Relaxed crystal structures

Cr2Rh5 (C2/c), relaxed in r2SCAN:
{"group": "C2/c", "cell": {"a": 11.837, "b": 4.65, "c": 6.92, "beta": 94.89}, "sites": [["Cr", "8f", 0.0723, 0.1701, 0.1069], ["Rh", "4e", 0, 0.6733, 0.25], ["Rh", "8f", 0.1392, 0.3272, 0.4635], ["Rh", "8f", 0.2155, 0.1645, 0.8189]]}
